Relaxed surfaces of La4IrNi3 (Pmm2)

Miller indices refer to the conventional cell with roughly a = 3.9 Å, b = 4.4 Å, c = 10.8 Å. A slab's termination, or an adsorbate's site, needn't be the most stable one. Unless it was free, the lattice is the bulk crystal's, which may come from another functional.

A (001) slab (1 Ir, 4 La and 3 Ni atoms), relaxed in r2SCAN with the first 4 atoms held:
8
Lattice="3.9076 0 0 0 4.3033 0 0 0 24.0622" pbc="T T F"
Ni 1.954 2.152 10.028
La 0 0 10.78
La 1.954 2.152 13.278
Ir 0 0 13.872
La 0 2.152 7.824
Ni 1.954 0 8.658
Ni 0 2.152 15.537
La 1.954 0 16.233

A (111) slab (4 Ir, 16 La and 12 Ni atoms), relaxed in r2SCAN with the first 16 atoms held:
32
Lattice="5.8127 0 0 2.6268 11.3591 0 0 0 25.0472" pbc="T T F"
Ni 6.092 10.701 10.617
Ni 4.779 5.197 10.664
La 0.559 0.07 10.809
La 1.872 5.721 10.801
La 3.465 2.486 11.445
La 4.779 8.198 11.454
Ir 6.372 3.06 11.597
Ni 7.685 8.875 11.632
Ni 3.465 9.965 13.415
Ni 2.152 4.46 13.461
La 5.058 4.984 13.599
La 6.372 10.693 13.607
La 0.838 1.749 14.243
La 2.152 7.462 14.251
Ir 3.745 2.324 14.394
Ni 5.058 8.139 14.43
La 3.262 0.883 7.996
La 4.385 6.288 8.077
Ni 0.375 0.064 8.187
Ni 1.553 5.896 8.227
La 6.18 3.151 8.674
La 7.367 8.883 8.71
Ir 3.289 3.67 8.76
Ni 4.527 9.625 8.946
Ni 6.613 9.249 16.112
Ni 5.355 3.815 16.195
La 2.382 4.296 16.396
La 3.734 10.046 16.45
Ni 2.385 7.383 16.845
La 4.071 1.127 17.004
Ir 1.113 1.526 16.951
La 5.34 6.743 16.965

A (112) slab (5 Ir, 20 La and 15 Ni atoms), relaxed in r2SCAN with the first 16 atoms held:
40
Lattice="5.8127 0 0 -0.559 12.4151 0 0 0 27.6506" pbc="T T F"
Ni 0.279 9.117 11.575
La 4.779 6.49 11.826
La 3.186 9.783 11.926
Ni 1.872 7.109 12.152
Ni 2.152 2.396 12.939
La 0.279 11.993 13.09
La 5.058 2.875 13.191
Ir 3.745 0.104 13.367
Ni 3.465 7.769 14.134
La 2.152 5.142 14.385
La 0.559 8.435 14.485
Ni 5.058 5.761 14.712
Ni 5.338 1.048 15.499
La 3.465 10.645 15.649
La 2.431 1.527 15.751
Ir 0.559 11.171 15.926
La 4.242 5.819 7.959
La 0.309 2.498 8.061
Ir 3.195 3.468 8.517
Ni 1.147 5.087 8.467
Ni 2.878 10.29 9.313
La 1.405 7.727 9.383
La -0.041 11.03 9.36
Ni 4.393 8.4 9.69
Ni 4.994 3.91 10.266
La 3.422 0.93 10.397
Ir 0.525 1.293 10.625
La 1.904 4.245 10.927
La 5.278 3.807 16.665
Ni 0.866 6.529 16.867
La 3.777 7.101 17.211
Ni 2.224 4.218 17.447
Ni 2.363 12.141 18.045
La 5.785 0.269 18.218
La 0.899 9.409 18.214
Ir 3.712 9.863 18.293
Ni 4.08 4.445 19.013
Ni 0.255 2.972 19.106
La 1.107 5.431 19.482
La 2.978 2.145 19.592

A (112) slab (5 Ir, 20 La and 15 Ni atoms), relaxed in r2SCAN with the first 16 atoms held:
40
Lattice="5.8127 0 0 -0.559 12.4151 0 0 0 27.6699" pbc="T T F"
Ni 4.779 3.744 11.744
La 3.465 0.926 11.894
La 1.872 4.223 11.996
Ir 0.559 1.452 12.171
Ni 0.279 9.117 12.939
La 4.779 6.49 13.19
La 3.186 9.783 13.29
Ni 1.872 7.109 13.516
Ni 2.152 2.396 14.303
La 0.279 11.993 14.454
La 5.058 2.875 14.555
Ir 3.745 0.104 14.731
Ni 3.465 7.769 15.499
La 2.152 5.142 15.75
La 0.559 8.435 15.849
Ni 5.058 5.761 16.076
La 3.071 0.344 8.075
La 4.242 9.41 8.164
Ni 5.25 11.853 8.355
Ni 1.321 10.37 8.652
La 0.196 2.178 9.385
Ni 1.542 4.929 9.446
La 4.426 5.438 9.494
Ir 3.158 2.77 9.559
Ni 3.056 10.543 10.294
La 1.525 7.838 10.508
Ni 4.453 8.305 10.781
La 0.017 11.124 10.934
La 3.444 10.567 16.848
Ni 5.374 1.106 17.009
La 2.498 1.503 17.247
Ir 0.474 11.117 17.336
Ni 0.866 6.459 17.991
La 5.417 3.887 18.245
Ni 2.469 4.5 18.303
La 3.82 7.109 18.427
Ni 2.169 11.593 19.204
Ir 3.967 9.702 19.508
La 0.953 9.128 19.644
La 4.977 12.356 19.633

A (110) slab (4 Ir, 16 La and 12 Ni atoms), relaxed in r2SCAN with the first 16 atoms held:
32
Lattice="5.8127 0 0 0 10.9845 0 0 0 25.765" pbc="T T F"
Ni 4.779 6.517 10.713
La 1.872 7.058 10.713
La 4.779 9.621 10.713
Ni 1.872 10.321 10.713
Ni 3.465 0.844 12.159
La 0.559 1.596 12.159
La 3.465 4.094 12.159
Ir 0.559 4.689 12.159
Ni 2.152 6.517 13.606
La 5.058 7.058 13.606
La 2.152 9.621 13.606
Ni 5.058 10.321 13.606
Ni 0.838 0.844 15.052
La 3.745 1.596 15.052
La 0.838 4.094 15.052
Ir 3.745 4.689 15.052
La 4.261 6.993 7.9
La 1.388 9.656 7.918
Ni 1.403 6.698 8.174
Ni 4.353 10.114 8.196
La 3.259 1.661 9.182
La 0.345 4.101 9.248
Ir 3.269 4.668 9.269
Ni 0.317 0.821 9.35
Ni 5.362 6.518 16.409
Ni 2.428 10.409 16.409
La 2.381 7.031 16.549
La 5.326 9.605 16.494
Ni 4.141 0.981 17.564
Ir 1.294 4.408 17.747
La 4.229 4.136 17.887
La 1.283 1.62 17.964

A (001) slab (1 Ir, 4 La and 3 Ni atoms), relaxed in r2SCAN with the first 4 atoms held:
8
Lattice="3.9076 0 0 0 4.3033 0 0 0 24.1265" pbc="T T F"
Ni 0 2.152 10.243
La 1.954 0 10.784
La 0 2.152 13.346
Ni 1.954 0 14.046
La 1.954 2.152 7.77
Ir 0 0 8.571
Ni 1.954 2.152 15.458
La 0 0 16.27

A (121) slab (6 Ir, 24 La and 18 Ni atoms), relaxed in r2SCAN with the first 20 atoms held:
48
Lattice="8.9216 0 0 3.4229 11.1451 0 0 0 26.5309" pbc="T T F"
Ir 7.574 3.665 11.257
Ni 9.286 9.375 11.28
Ni 4.825 10.861 11.535
Ni 3.113 5.467 11.566
La 1.402 2.92 12.085
La 3.113 8.526 12.091
La 4.151 0.298 12.591
La 5.863 5.841 12.586
Ir 4.151 3.346 13.114
Ni 5.863 9.056 13.138
Ni 8.612 5.148 13.424
Ni 10.324 10.542 13.393
La 6.901 2.601 13.943
La 8.612 8.207 13.948
La 2.44 5.522 14.444
La 4.151 11.125 14.449
Ir 9.65 3.027 14.972
Ni 11.361 8.738 14.996
Ni 5.189 4.83 15.281
Ni 6.901 10.223 15.251
Ni 8.593 0.439 8.343
Ni 10.283 6.206 8.357
La 8.469 3.618 8.525
La 10.115 9.237 8.498
La 2.203 0.972 8.8
La 3.869 6.521 8.883
Ir 2.13 3.929 9.432
Ni 3.812 9.605 9.527
Ni 6.449 5.726 9.93
Ni 8.212 11.114 9.925
La 4.788 3.199 10.275
La 6.475 8.805 10.287
La 7.626 0.677 10.785
La 9.344 6.256 10.822
La 3.465 2.198 15.737
La 5.168 7.779 15.779
La 7.999 5.248 16.264
La 9.722 10.86 16.339
Ni 8.049 8.539 16.592
Ir 6.309 2.914 16.716
Ni 3.467 9.909 16.993
Ni 1.893 4.451 17.061
La 9.012 2.034 17.713
La 10.745 7.478 17.677
La 6.093 10.453 18.141
La 4.436 4.582 18.21
Ni 4.276 7.934 18.239
Ir 2.709 2.042 18.356

A (102) slab (4 Ir, 16 La and 12 Ni atoms), relaxed in r2SCAN with the first 12 atoms held:
32
Lattice="4.3033 0 0 0 13.4809 0 0 0 28.2319" pbc="T T F"
Ni 2.152 10.77 12.16
La 2.152 7.839 12.472
La 0 4.619 12.578
Ir 0 1.555 12.797
Ni 2.152 3.045 13.857
La 2.152 13.419 14.044
La 0 10.251 14.188
Ni 0 7.277 14.47
Ni 2.152 8.505 15.343
La 2.152 5.574 15.656
La 0 2.353 15.762
Ir 0 12.771 15.98
La 0 1.791 7.915
Ni 0 12.555 8.63
Ni 2.152 0.026 8.989
La 0 6.646 9.368
La 2.152 10.351 9.39
Ir 0 3.91 9.712
Ni 2.152 5.284 10.528
La 2.152 2.181 10.833
Ni 0 9.412 11.099
La 0 12.613 11.16
La 2.152 11.071 17.107
Ni 2.152 0.825 17.198
La 0 7.926 17.421
Ni 0 4.898 17.654
Ni 2.152 6.188 18.365
La 2.152 3.588 18.833
La 0 13.462 18.93
Ir 0 10.245 19.173
Ni 2.152 11.678 19.668
La 2.152 8.911 20.378

A (101) slab (3 Ir, 12 La and 9 Ni atoms), relaxed in r2SCAN with the first 8 atoms held:
24
Lattice="4.3033 0 0 0 11.6589 0 0 0 25.7027" pbc="T T F"
La 0 4.686 11.502
La 0 10.544 11.512
Ir 0 1.798 12.548
Ni 0 7.759 12.595
Ni 2.152 9.18 13.1
Ni 2.152 3.521 13.161
La 2.152 0.583 14.19
La 2.152 6.445 14.201
La 0 5.417 7.767
La 0 0.244 7.87
Ir 0 3.109 8.987
Ni 0 9.407 9.066
Ni 2.152 10.687 9.314
Ni 2.152 4.755 9.35
La 2.152 7.76 10.357
La 2.152 1.838 10.515
La 0 3.437 15.214
La 0 9.262 15.387
Ir 0 0.484 16.291
Ni 0 6.309 16.358
Ni 2.152 2.317 16.57
Ni 2.152 7.615 16.649
La 2.152 5.226 17.791
La 2.152 11.648 17.942

A (113) slab (5 Ir, 20 La and 15 Ni atoms), relaxed in r2SCAN with the first 8 atoms held:
40
Lattice="5.8127 0 0 2.0679 13.9992 0 0 0 25.4409" pbc="T T F"
La 4.779 4.859 12.381
La 2.906 11.832 12.36
Ni 6.092 7.488 12.614
Ni 2.152 0.63 12.727
Ir 5.813 12.298 12.728
Ni 1.872 5.408 12.815
La 5.058 1.055 13.062
La 3.186 8.078 13.081
La 0.363 1.496 7.854
La 4.245 8.527 7.959
Ni 1.46 3.986 8.4
La 4.485 4.66 8.431
Ni 5.303 10.862 8.424
Ir 3.399 2.264 8.522
La 2.494 11.636 8.482
Ni 7.148 9.242 8.588
La 1.522 6.646 10.026
La 5.418 13.601 9.982
Ir 0.476 0.015 10.261
Ni 3.002 9.339 10.347
Ni 4.474 7.116 10.404
Ni 4.85 2.451 10.583
La 1.838 2.876 10.894
La 5.809 9.882 10.946
La 2.136 3.065 14.419
La 6.11 9.924 14.524
Ir 3.159 10.44 14.944
Ni 3.523 5.738 15.049
Ni 4.909 3.401 15.177
Ni 7.551 12.764 15.155
La 4.705 13.22 15.4
La 6.462 6.206 15.492
Ni 2.888 1.932 16.756
Ni 0.906 3.479 16.841
La 3.557 8.232 16.921
La 5.655 1.141 16.967
Ni 4.725 10.729 16.969
Ir 6.519 8.704 17.085
La 3.751 4.259 17.471
La 1.685 11.212 17.593

A (010) slab (3 Ir, 12 La and 9 Ni atoms), relaxed in r2SCAN with the first 8 atoms held:
24
Lattice="3.9076 0 0 0 10.9845 0 0 0 26.3982" pbc="T T F"
Ni 1.954 0.664 12.123
La 1.954 3.926 12.123
Ir 0 6.296 12.123
La 0 9.388 12.123
La 0 1.364 14.275
Ni 0 4.467 14.275
La 1.954 6.89 14.275
Ni 1.954 10.141 14.275
La 1.954 4.234 7.644
La 0 9.488 7.844
Ni 1.954 0.607 8.11
Ir 0 6.187 8.056
La 0 1.504 9.938
Ni 0 4.465 9.981
La 1.954 6.962 10.018
Ni 1.954 10.075 9.958
Ni 1.954 0.764 16.42
La 1.954 3.767 16.351
La 0 9.375 16.42
Ir 0 6.331 16.509
Ni 0 4.299 18.207
Ni 1.954 10.207 18.262
La 1.954 6.719 18.477
La 0 1.313 18.563
